Relaxed structures: RuAl(110) on Ti-ended Ti2SC(0001) (211 MAX structure)

The metal film is strained to fit the substrate, and the learned potential PET-MAD placed it. DFT then relaxed the substrate's upper half and the film's two nearest planes, with the rest of the film rigid.

The substrate's slab alone (22 C, 22 S and 44 Ti atoms), relaxed in r2SCAN+rVV10:
88
Lattice="-7.9886 2.7673 0 -3.1954 -11.0693 0 0 0 29.2407" pbc="T T F"
S -4.793 -10.147 5.5
S -9.587 -7.379 5.5
S -6.391 -7.379 5.5
S -3.196 -7.38 5.5
S -7.989 -4.612 5.5
S -4.793 -4.612 5.5
S -1.598 -4.612 5.5
S -6.391 -1.845 5.5
S -3.196 -1.845 5.5
S -7.989 0.922 5.5
S -4.793 0.923 5.5
Ti -6.392 -9.224 7.005
Ti -3.196 -9.224 7.005
Ti -7.99 -6.457 7.005
Ti -4.794 -6.457 7.005
Ti -9.587 -3.69 7.005
Ti -6.392 -3.69 7.005
Ti -3.196 -3.69 7.005
Ti -7.99 -0.922 7.005
Ti -4.794 -0.922 7.005
Ti -1.599 -0.922 7.005
Ti -6.392 1.845 7.005
C -7.989 -8.302 8.258
C -4.793 -8.302 8.258
C -9.587 -5.535 8.258
C -6.391 -5.535 8.258
C -3.196 -5.535 8.258
C -7.989 -2.767 8.258
C -4.793 -2.767 8.258
C -1.598 -2.767 8.258
C -6.391 0 8.258
C -3.196 0 8.258
C 0 0 8.258
Ti -4.793 -10.147 9.351
Ti -9.586 -7.38 9.351
Ti -6.391 -7.379 9.351
Ti -3.195 -7.38 9.351
Ti -7.989 -4.612 9.351
Ti -4.793 -4.612 9.351
Ti -1.598 -4.612 9.351
Ti -6.391 -1.845 9.351
Ti -3.195 -1.845 9.351
Ti -7.989 0.923 9.351
Ti -4.793 0.923 9.351
S -6.391 -9.224 11.041
S -3.195 -9.224 11.041
S -7.989 -6.457 11.041
S -4.793 -6.457 11.041
S -9.586 -3.69 11.041
S -6.391 -3.69 11.041
S -3.195 -3.69 11.041
S -7.989 -0.922 11.041
S -4.793 -0.922 11.041
S -1.598 -0.922 11.041
S -6.391 1.845 11.041
Ti -4.793 -10.147 12.718
Ti -9.586 -7.38 12.718
Ti -6.391 -7.38 12.718
Ti -3.195 -7.38 12.718
Ti -7.989 -4.612 12.718
Ti -4.793 -4.612 12.718
Ti -1.598 -4.612 12.718
Ti -6.391 -1.845 12.718
Ti -3.195 -1.845 12.718
Ti -7.989 0.922 12.718
Ti -4.793 0.922 12.718
C -7.989 -8.302 13.901
C -4.793 -8.302 13.901
C -9.586 -5.535 13.901
C -6.391 -5.535 13.901
C -3.195 -5.535 13.901
C -7.989 -2.768 13.901
C -4.793 -2.768 13.901
C -1.598 -2.768 13.901
C -6.391 0 13.901
C -3.195 0 13.901
C 0 0 13.901
Ti -6.391 -9.225 14.904
Ti -3.196 -9.225 14.904
Ti -7.989 -6.457 14.904
Ti -4.794 -6.457 14.904
Ti -9.587 -3.69 14.904
Ti -6.391 -3.69 14.904
Ti -3.196 -3.69 14.904
Ti -7.989 -0.923 14.904
Ti -4.794 -0.923 14.904
Ti -1.598 -0.923 14.904
Ti -6.391 1.845 14.904

The strained film alone (32 Al and 32 Ru atoms), relaxed in r2SCAN+rVV10:
64
Lattice="-7.9886 2.7673 0 -3.1954 -11.0693 0 0 0 29.2407" pbc="T T F"
Ru -7.107 -9.481 17.17
Al -4.71 -8.789 17.163
Ru -11.101 -8.098 17.17
Al -8.704 -7.406 17.163
Ru -6.308 -6.714 17.17
Al -3.911 -6.022 17.163
Ru -10.302 -5.33 17.17
Al -7.905 -4.638 17.163
Ru -5.509 -3.947 17.17
Al -3.112 -3.255 17.163
Ru -9.503 -2.563 17.17
Al -7.106 -1.871 17.163
Ru -4.71 -1.179 17.17
Al -2.313 -0.487 17.163
Ru -8.704 0.204 17.17
Al -6.308 0.896 17.163
Ru -5.109 -10.173 19.287
Ru -9.103 -8.79 19.287
Al -6.707 -8.098 19.297
Ru -4.31 -7.406 19.287
Al -10.701 -6.714 19.297
Ru -8.305 -6.022 19.287
Al -5.908 -5.331 19.297
Ru -3.511 -4.639 19.287
Al -9.902 -3.947 19.297
Ru -7.506 -3.255 19.287
Al -5.109 -2.563 19.297
Ru -2.713 -1.871 19.287
Al -9.103 -1.179 19.297
Ru -6.707 -0.488 19.287
Al -4.31 0.204 19.297
Al -8.304 1.588 19.297
Ru -7.106 -9.481 21.398
Al -4.71 -8.789 21.398
Ru -11.101 -8.098 21.398
Al -8.704 -7.406 21.398
Ru -6.307 -6.714 21.398
Al -3.911 -6.022 21.398
Ru -10.302 -5.33 21.398
Al -7.905 -4.638 21.398
Ru -5.508 -3.947 21.398
Al -3.112 -3.255 21.398
Ru -9.503 -2.563 21.398
Al -7.106 -1.871 21.398
Ru -4.71 -1.179 21.398
Al -2.313 -0.488 21.398
Ru -8.704 0.204 21.398
Al -6.307 0.896 21.398
Ru -5.109 -10.173 23.504
Ru -9.103 -8.789 23.504
Al -6.707 -8.098 23.503
Ru -4.31 -7.406 23.504
Al -10.701 -6.714 23.503
Ru -8.305 -6.022 23.504
Al -5.908 -5.33 23.503
Ru -3.511 -4.638 23.504
Al -9.902 -3.947 23.503
Ru -7.506 -3.255 23.504
Al -5.109 -2.563 23.503
Ru -2.712 -1.871 23.504
Al -9.103 -1.179 23.503
Ru -6.707 -0.487 23.504
Al -4.31 0.204 23.503
Al -8.305 1.588 23.503
